Relaxed structures: P-3m1 BaMg2Bi2(0001) on R-3 MgTiO3(0001)

1 cell of BaMg2Bi2(0001) on 1 of MgTiO3(0001), with [1-210] along [1-210]; the film is strained by +3.8% and +3.8% in the plane and −2.5% along its normal. The learned potential PET-MAD placed the film on the substrate, for up to three pairs of terminations. DFT then relaxed up to 6 Å on each side of the interface, with the rest of the substrate held and the rest of the film rigid, and the same atoms of each slab alone.

The interface (3 Ba, 6 Bi, 14 Mg, 24 O and 8 Ti atoms), relaxed in r2SCAN+rVV10:
55
Lattice="5.0446 0 0 -2.5223 4.3688 0 0 0 53.76" pbc="T T F"
Mg 2.52 4.367 6.699
O 1.862 0.048 7.029
O 4.069 1.589 7.028
O 1.63 2.729 7.03
Ti -0.003 2.912 7.853
Ti 2.519 1.456 8.362
O 0.848 1.59 9.226
O -1.569 2.838 9.226
O 0.72 4.308 9.225
Mg 0 0.001 10.177
Mg 0 2.913 10.719
O 1.538 0.084 11.643
O 4.203 1.29 11.643
O 1.826 2.995 11.643
Ti 2.522 1.456 12.445
Ti 0 0 13.059
O 3.364 0.166 13.861
O 0.984 1.372 13.861
O 3.219 2.83 13.861
Mg 0 2.913 14.757
Mg 2.522 1.456 15.348
O -0.697 1.538 16.244
O 1.538 2.996 16.244
O -0.842 4.203 16.244
Ti 0 0 17.046
Ti 0 2.913 17.66
O 0.697 1.374 18.462
O -1.68 3.078 18.462
O 0.984 4.285 18.462
Mg 2.522 1.456 19.363
Mg -2.522 4.368 19.928
O 1.804 0.074 20.873
O 4.077 1.525 20.873
O 1.685 2.768 20.873
Ti 0 2.912 21.692
Ti 2.522 1.455 22.257
O 0.883 1.684 23.104
O -1.503 2.761 23.102
O 0.622 4.29 23.102
Mg 2.522 4.367 23.608
Mg -0.003 2.909 24.859
Bi 2.523 4.356 26.307
Ba 2.519 1.445 28.283
Bi -0.003 2.901 30.42
Mg 2.519 4.358 31.299
Mg -0.003 2.902 33.342
Bi 2.519 4.357 34.221
Ba 2.52 1.445 36.342
Bi -0.003 2.901 38.463
Mg 2.519 4.358 39.342
Mg -0.003 2.902 41.385
Bi 2.519 4.357 42.263
Ba 2.517 1.45 44.404
Bi -0.006 2.902 46.621
Mg 2.515 4.356 47.076

The slab of R-3 MgTiO3(0001) alone (8 Mg, 24 O and 8 Ti atoms), relaxed in r2SCAN+rVV10:
40
Lattice="5.0446 0 0 -2.5223 4.3688 0 0 0 30.24" pbc="T T F"
Mg 2.52 4.367 6.768
O 1.862 0.048 7.098
O 4.069 1.589 7.097
O 1.63 2.729 7.1
Ti -0.003 2.912 7.922
Ti 2.519 1.456 8.431
O 0.848 1.59 9.296
O -1.569 2.838 9.295
O 0.72 4.308 9.294
Mg 0 0.001 10.246
Mg 0 2.913 10.788
O 1.538 0.084 11.712
O 4.203 1.29 11.712
O 1.826 2.995 11.712
Ti 2.522 1.456 12.514
Ti 0 0 13.128
O 3.364 0.166 13.93
O 0.984 1.372 13.93
O 3.219 2.83 13.93
Mg 0 2.913 14.826
Mg 2.522 1.456 15.418
O -0.697 1.538 16.314
O 1.538 2.996 16.314
O -0.842 4.203 16.314
Ti 0 0 17.116
Ti 0 2.913 17.729
O 0.697 1.374 18.532
O -1.68 3.078 18.532
O 0.984 4.285 18.532
Mg 2.522 1.456 19.449
Mg 0 0 20
O 1.802 0.061 20.952
O 4.09 1.529 20.952
O 1.675 2.777 20.952
Ti 0 2.912 21.828
Ti 2.522 1.456 22.321
O 0.892 1.637 23.151
O -1.55 2.778 23.15
O 0.659 4.322 23.15
Mg -2.522 4.368 23.434

The strained slab of P-3m1 BaMg2Bi2(0001) alone (3 Ba, 6 Bi and 6 Mg atoms), relaxed in r2SCAN+rVV10:
15
Lattice="5.0446 0 0 -2.5223 4.3688 0 0 0 34.56" pbc="T T F"
Mg -0.008 2.897 6.506
Bi 2.515 4.353 6.998
Ba 2.512 1.442 9.248
Bi -0.009 2.897 11.358
Mg 2.514 4.354 12.237
Mg -0.008 2.898 14.28
Bi 2.513 4.353 15.159
Ba 2.514 1.441 17.28
Bi -0.009 2.897 19.401
Mg 2.514 4.354 20.28
Mg -0.008 2.898 22.323
Bi 2.513 4.353 23.201
Ba 2.511 1.446 25.342
Bi -0.012 2.898 27.559
Mg 2.509 4.352 28.014
